Relaxed structures from a DFT study of the (321) twin boundary in θ-CuAl2

They can include metastable forms and reference structures, such as a clean host or a free molecule. Learned potentials proposed many of the starting structures, and made any amorphous part.

One form of the boundary (64 Al and 32 Cu atoms), relaxed in r2SCAN:
96
Lattice="4.8752 0 0 1.0316 11.274 0 0 0 25.2243" pbc="T T T"
Al 3.808 9.701 0.311
Cu 5.05 7.493 0.383
Al 2.806 1.488 0.515
Al 0.279 0.252 1.022
Cu 3.853 5.565 1.149
Al 5.142 3.339 1.227
Cu 2.691 3.622 1.914
Al 1.418 5.852 1.856
Al 1.413 8.916 2.1
Al 3.777 7.691 2.581
Cu 1.566 1.655 2.72
Al 3.797 10.691 2.8
Al 3.993 1.938 3.35
Cu 1.363 11.022 3.539
Al 3.941 5.032 3.633
Al 1.434 3.803 4.119
Al 1.321 6.838 4.401
Cu 5.003 9.102 4.362
Al 2.524 9.272 4.978
Cu 3.754 7.121 5.082
Al 1.836 1.366 5.227
Al 4.188 3.022 5.766
Cu 2.62 5.134 5.768
Al 5.496 11.178 5.94
Al 4.98 5.541 6.629
Al 4.704 8.659 6.804
Cu 3.136 10.771 6.801
Al 2.352 7.003 7.343
Cu 3.238 1.484 7.487
Al 2.009 3.635 7.592
Al 0.805 1.201 8.168
Cu 4.487 3.465 8.208
Al 1.95 9.44 8.45
Al 4.457 10.669 8.937
Cu 0.848 5.385 9.031
Al 4.509 7.575 9.22
Al 3.281 5.054 9.769
Cu 2.082 7.292 9.849
Al 3.262 2.054 9.988
Al 0.897 3.279 10.469
Al 0.902 0.215 10.714
Cu 3.207 9.259 10.656
Al 5.657 8.976 11.342
Cu 4.369 11.202 11.42
Al 0.795 5.889 11.548
Al 3.322 7.125 12.055
Cu 4.534 1.856 12.187
Al 3.292 4.064 12.258
Al 2.099 1.573 12.923
Cu 0.857 3.781 12.995
Al 3.101 9.786 13.127
Al 5.628 11.022 13.634
Cu 2.054 5.709 13.761
Al 0.765 7.935 13.84
Al 4.489 5.422 14.468
Cu 3.216 7.652 14.526
Al 4.494 2.358 14.713
Al 2.129 3.583 15.193
Cu 4.341 9.619 15.332
Al 2.11 0.583 15.412
Al 1.914 9.336 15.962
Cu 4.543 0.252 16.151
Al 1.965 6.242 16.245
Al 4.473 7.471 16.731
Cu 0.904 2.172 16.974
Al 4.586 4.436 17.013
Al 3.382 2.002 17.59
Cu 2.153 4.153 17.694
Al 4.071 9.908 17.839
Cu 3.287 6.14 18.381
Al 1.718 8.252 18.378
Al 0.411 0.096 18.552
Al 0.926 5.733 19.241
Cu 2.771 0.503 19.413
Al 1.203 2.615 19.416
Al 3.555 4.271 19.955
Cu 2.669 9.79 20.1
Al 3.898 7.639 20.204
Cu 1.42 7.809 20.82
Al 5.102 10.073 20.78
Al 3.957 1.834 21.062
Al 1.45 0.605 21.549
Cu 5.059 5.889 21.643
Al 1.398 3.699 21.832
Al 2.626 6.22 22.381
Cu 3.825 3.982 22.461
Al 2.645 9.22 22.6
Al 5.01 7.995 23.081
Cu 2.7 2.015 23.268
Al 5.004 11.059 23.326
Cu 1.538 0.072 24.033
Al 0.249 2.298 23.954
Al 5.112 5.385 24.16
Al 2.585 4.149 24.667
Cu 1.372 9.418 24.799
Al 2.614 7.21 24.87

One form of the boundary (64 Al and 32 Cu atoms), relaxed in r2SCAN:
96
Lattice="4.8752 0 0 1.0316 11.274 0 0 0 25.2117" pbc="T T T"
Al 0.313 2.503 0.201
Cu 3.952 7.772 0.341
Al 5.177 5.535 0.37
Cu 2.743 5.847 1.121
Al 1.5 8.051 1.103
Al 1.531 11.157 1.313
Al 3.885 9.892 1.805
Cu 1.557 3.929 1.922
Al 2.835 1.707 2.024
Al 3.999 4.214 2.616
Cu 0.387 1.995 2.707
Al 3.966 7.25 2.854
Al 1.463 6.025 3.358
Cu 4.111 0.029 3.5
Al 1.492 9.08 3.585
Al 1.669 0.337 4.194
Cu 3.924 9.351 4.266
Al 1.618 3.383 4.411
Al 4.003 2.096 4.93
Al 3.965 5.222 5.084
Cu 2.664 7.408 5.119
Al 5.092 7.679 5.703
Cu 1.47 5.475 5.923
Al 5.083 10.792 5.983
Al 2.692 9.571 6.42
Al 1.602 1.216 6.744
Cu 0.35 3.499 6.664
Al 2.795 3.638 6.922
Cu 4.03 1.519 7.502
Al 2.078 7.234 7.631
Al 4.502 5.506 8.135
Cu 1.425 10.735 8.145
Al 4.609 8.575 8.203
Cu 1.971 5.008 8.851
Al 3.924 11.138 9.09
Al 3.183 2.909 9.373
Al 0.547 1.302 9.721
Cu 3.232 6.995 9.761
Al 1.938 9.171 9.959
Al 0.772 6.679 10.435
Cu 4.327 8.96 10.625
Al 0.737 3.762 10.725
Al 3.23 4.961 11.236
Cu 5.489 10.888 11.392
Al 3.178 1.726 11.7
Al 3.035 10.562 12.142
Cu 0.745 1.54 12.229
Al 3.066 7.539 12.307
Al 5.594 8.771 12.807
Cu 1.955 3.502 12.947
Al 0.73 5.739 12.976
Al 4.407 3.223 13.709
Cu 3.164 5.427 13.727
Al 4.376 0.117 13.919
Al 2.022 1.382 14.41
Cu 4.35 7.345 14.528
Al 3.072 9.567 14.63
Al 1.908 7.06 15.222
Cu 5.52 9.279 15.313
Al 1.941 4.024 15.46
Al 4.443 5.249 15.964
Cu 1.795 11.245 16.106
Al 4.415 2.194 16.19
Al 4.238 10.937 16.8
Cu 1.982 1.923 16.872
Al 4.288 7.891 17.017
Al 1.903 9.178 17.535
Cu 3.243 3.866 17.725
Al 1.942 6.052 17.69
Al 0.815 3.595 18.309
Cu 4.437 5.799 18.529
Al 0.824 0.482 18.589
Al 3.214 1.703 19.025
Cu 5.557 7.775 19.27
Al 4.305 10.058 19.349
Al 3.112 7.636 19.528
Cu 1.877 9.755 20.108
Al 3.828 4.04 20.237
Al 1.405 5.768 20.74
Cu 4.482 0.539 20.751
Al 1.298 2.699 20.809
Cu 3.936 6.266 21.456
Al 1.983 0.136 21.696
Al 2.724 8.365 21.979
Al 5.36 9.972 22.327
Cu 2.675 4.279 22.367
Al 3.969 2.103 22.565
Al 5.135 4.595 23.041
Cu 1.58 2.314 23.231
Al 5.169 7.512 23.331
Al 2.677 6.313 23.841
Cu 0.418 0.386 23.998
Al 2.729 9.548 24.306
Al 2.872 0.712 24.748
Cu 5.162 9.734 24.835
Al 2.84 3.735 24.913

One form of the boundary (64 Al and 32 Cu atoms), relaxed in r2SCAN:
96
Lattice="4.8752 0 0 1.0316 11.274 0 0 0 25.3431" pbc="T T T"
Al 0.823 4.335 0.283
Cu 4.387 9.612 0.346
Al 0.806 7.376 0.46
Cu 3.238 7.663 1.139
Al 1.959 9.887 1.069
Al 0.927 1.705 1.332
Al 3.305 0.479 1.784
Cu 2.114 5.716 1.981
Al 3.353 3.526 2.055
Al 4.54 6.047 2.687
Cu 0.892 3.815 2.77
Al 4.495 9.08 2.796
Al 1.945 7.744 3.376
Al 1.945 10.98 3.503
Cu 4.546 1.879 3.597
Al 2.112 2.162 4.172
Cu 4.346 11.222 4.291
Al 2.149 5.144 4.566
Cu 3.146 9.247 4.859
Al 4.543 3.998 5.066
Al 4.623 6.827 5.322
Al 5.645 9.399 5.394
Cu 2.212 7.18 5.931
Al 4.04 1.537 6.117
Al 1.657 2.856 6.688
Al 2.713 11.018 6.725
Cu 3.894 8.647 7.026
Al 1.316 5.436 7.53
Cu 5.084 10.696 7.534
Al 1.446 8.507 7.868
Al 3.987 3.662 8.167
Al 3.829 6.577 8.224
Cu 0.392 1.339 8.289
Al 2.818 1.093 9.002
Cu 1.506 3.298 9.081
Al 3.796 9.284 9.362
Al 1.424 10.553 9.806
Cu 2.662 5.191 9.889
Al 1.383 7.329 10.186
Al 5.076 4.854 10.6
Al 0.238 1.88 10.811
Cu 3.823 7.109 10.753
Al 2.761 3.091 11.301
Al 2.753 0.032 11.51
Cu 5.026 9.062 11.519
Al 2.593 8.794 12.244
Cu 1.334 11.016 12.259
Al 2.559 5.707 12.42
Cu 1.52 1.661 13.017
Al 5.083 6.939 12.954
Al 5.101 3.898 13.132
Al 3.948 1.387 13.741
Cu 2.669 3.611 13.81
Al 4.98 9.569 14.004
Al 2.602 10.795 14.456
Cu 3.793 5.558 14.652
Al 2.554 7.748 14.727
Al 1.367 5.227 15.358
Cu 5.015 7.459 15.442
Al 1.411 2.194 15.467
Al 3.962 3.53 16.047
Al 3.962 0.294 16.175
Cu 1.36 9.395 16.269
Al 3.795 9.112 16.844
Cu 1.561 0.052 16.963
Al 3.757 6.13 17.237
Cu 2.76 2.027 17.531
Al 1.363 7.276 17.738
Al 1.283 4.447 17.994
Al 0.262 1.875 18.066
Cu 3.695 4.094 18.602
Al 1.866 9.737 18.789
Al 3.194 0.256 19.396
Al 4.249 8.418 19.359
Cu 2.013 2.627 19.698
Cu 0.823 0.578 20.206
Al 4.591 5.838 20.202
Al 4.46 2.767 20.54
Al 1.92 7.612 20.839
Al 2.078 4.697 20.895
Cu 5.515 9.935 20.961
Al 3.089 10.181 21.674
Cu 4.401 7.976 21.753
Al 2.111 1.99 22.034
Al 4.483 0.721 22.478
Cu 3.245 6.083 22.561
Al 4.524 3.945 22.858
Al 0.831 6.42 23.271
Cu 2.084 4.165 23.425
Al 5.669 9.394 23.482
Al 3.145 8.183 23.973
Cu 0.881 2.212 24.19
Al 3.154 11.242 24.181
Cu 4.573 0.258 24.931
Al 3.314 2.48 24.916
Al 3.348 5.567 25.092

The cleaved cell (64 Al and 32 Cu atoms), relaxed in r2SCAN:
96
Lattice="4.8752 0 0 1.0316 11.274 0 0 0 38.2243" pbc="T T F"
Al 4.087 2.623 6.904
Al 1.656 1.69 7.006
Al 0.734 4.784 7.24
Cu 3.155 4.857 7.368
Al 5.578 11.051 7.649
Cu 3.096 10.752 8.164
Al 4.406 8.713 8.306
Cu 4.459 6.385 8.68
Al 2.041 6.784 8.75
Cu 3.28 1.449 9.017
Al 2.107 3.604 9.237
Cu 4.529 3.52 9.506
Al 0.838 1.178 9.741
Al 1.926 9.392 9.877
Al 4.421 10.655 10.416
Cu 0.872 5.352 10.549
Al 4.517 7.616 10.809
Al 3.326 5.11 11.209
Cu 2.055 7.312 11.348
Al 3.276 2.051 11.452
Al 0.893 3.274 11.924
Cu 3.193 9.264 12.146
Al 0.913 0.197 12.213
Al 5.662 8.991 12.886
Cu 4.379 11.202 12.903
Al 0.781 5.896 13.028
Al 3.315 7.149 13.541
Cu 4.544 1.876 13.639
Al 3.302 4.085 13.711
Al 2.115 1.595 14.384
Cu 0.869 3.792 14.458
Al 3.097 9.798 14.617
Al 5.624 11.04 15.111
Cu 2.059 5.727 15.221
Al 0.76 7.946 15.355
Al 4.491 5.435 15.933
Cu 3.208 7.672 16.018
Al 4.494 2.38 16.166
Al 2.133 3.608 16.657
Cu 4.33 9.641 16.833
Al 2.104 0.604 16.885
Al 1.906 9.364 17.457
Cu 4.54 0.284 17.615
Al 1.954 6.267 17.717
Al 4.473 7.496 18.21
Cu 0.908 2.198 18.442
Al 4.596 4.472 18.484
Al 3.385 2.036 19.058
Cu 2.162 4.186 19.149
Al 4.063 9.939 19.33
Cu 3.288 6.172 19.853
Al 1.707 8.284 19.872
Al 0.401 0.138 20.023
Al 0.942 5.759 20.726
Cu 2.764 0.549 20.886
Al 1.194 2.666 20.878
Al 3.558 4.313 21.422
Cu 2.657 9.843 21.577
Al 3.898 7.696 21.65
Cu 1.413 7.863 22.313
Al 5.089 10.117 22.269
Al 3.946 1.883 22.529
Al 1.429 0.655 23.023
Cu 5.042 5.946 23.108
Al 1.391 3.762 23.298
Al 2.617 6.27 23.843
Cu 3.817 4.035 23.93
Al 2.637 9.288 24.079
Al 4.998 8.061 24.55
Cu 2.69 2.056 24.724
Al 4.984 11.1 24.809
Al 0.237 2.319 25.372
Cu 1.521 0.126 25.521
Al 5.108 5.438 25.618
Al 2.577 4.172 26.117
Al 2.629 7.299 26.324
Cu 1.364 9.486 26.304
Cu 5.028 7.555 27.054
Al 3.808 9.812 27.103
Al 2.764 1.541 27.222
Al 0.256 0.322 27.745
Al 5.114 3.337 27.831
Cu 3.853 5.578 27.807
Al 1.432 5.814 28.319
Cu 2.686 3.623 28.586
Al 1.382 8.959 28.761
Al 3.757 7.644 29.282
Cu 1.507 1.736 29.507
Al 3.797 10.831 29.66
Al 3.981 1.979 29.973
Cu 1.328 11.03 30.23
Al 3.594 5.175 30.396
Al 1.144 4.023 30.548
Al 1.258 6.777 30.818
Cu 4.984 8.991 30.969
Al 2.538 9.115 31.321

The cleaved cell (64 Al and 32 Cu atoms), relaxed in r2SCAN:
96
Lattice="4.8752 0 0 1.0316 11.274 0 0 0 38.2243" pbc="T T F"
Cu 3.187 1.521 6.874
Al 2.019 3.63 7.082
Al 0.762 1.155 7.475
Cu 4.474 3.452 7.497
Al 1.723 9.592 7.946
Al 4.2 10.743 8.096
Cu 0.822 5.428 8.27
Al 4.521 7.659 8.519
Al 3.293 5.214 8.894
Cu 2.047 7.37 9.05
Al 3.25 2.086 9.29
Al 0.857 3.339 9.716
Cu 3.221 9.283 9.926
Al 0.928 0.246 10.048
Al 5.659 9.005 10.679
Cu 4.389 11.238 10.663
Al 0.803 5.949 10.77
Al 3.324 7.17 11.286
Al 3.313 4.162 11.442
Cu 4.549 1.915 11.457
Al 2.131 1.645 12.166
Cu 0.876 3.843 12.218
Al 3.129 9.825 12.38
Al 5.647 11.074 12.869
Cu 2.063 5.757 12.998
Al 0.783 7.954 13.127
Al 4.496 5.462 13.707
Cu 3.236 7.694 13.771
Al 4.506 2.42 13.961
Al 2.148 3.645 14.438
Cu 4.365 9.666 14.575
Al 2.137 0.63 14.654
Al 1.939 9.394 15.204
Cu 4.561 0.301 15.395
Al 1.99 6.278 15.49
Al 4.505 7.5 15.969
Cu 0.93 2.217 16.198
Al 4.603 4.473 16.232
Al 3.415 2.047 16.842
Cu 2.173 4.193 16.947
Al 4.131 9.931 17.072
Cu 3.32 6.178 17.632
Al 1.763 8.286 17.622
Al 0.493 0.106 17.769
Al 0.943 5.766 18.463
Cu 2.849 0.508 18.646
Al 1.273 2.612 18.65
Al 3.591 4.282 19.189
Cu 2.752 9.797 19.349
Al 3.977 7.648 19.465
Al 5.189 10.078 20.009
Cu 1.505 7.798 20.057
Al 4.035 1.83 20.299
Al 1.52 0.601 20.796
Cu 5.138 5.877 20.887
Al 1.477 3.677 21.074
Al 2.703 6.193 21.612
Cu 3.909 3.961 21.697
Al 2.735 9.215 21.841
Al 5.094 7.974 22.331
Cu 2.788 1.989 22.51
Al 5.1 11.036 22.562
Al 0.339 2.276 23.194
Cu 1.63 0.053 23.296
Al 5.205 5.349 23.393
Al 2.672 4.1 23.917
Al 2.737 7.176 24.104
Cu 1.48 9.392 24.053
Cu 5.159 7.454 24.826
Al 3.917 9.665 24.758
Al 2.872 1.464 25.007
Al 0.355 0.227 25.511
Cu 3.974 5.488 25.614
Al 0.351 3.259 25.71
Al 1.535 5.738 26.184
Cu 2.776 3.554 26.406
Al 1.543 8.859 26.543
Al 3.952 7.577 27.037
Al 3.952 10.735 27.201
Cu 1.607 1.634 27.268
Al 4.065 1.924 27.854
Cu 1.46 10.973 28.031
Al 3.985 4.967 28.136
Al 1.514 6.681 28.597
Al 1.488 3.719 28.669
Cu 5.228 8.981 28.851
Al 2.809 9.148 29.03
Cu 3.973 7.048 29.62
Al 1.156 1.299 29.963
Al 3.579 0.067 30.087
Al 3.617 2.842 30.353
Cu 2.65 5.169 30.409
Al 5.124 5.126 30.749
Cu 1.708 10.141 30.957
Al 1.76 7.573 31.134
Al 4.256 8.983 31.351
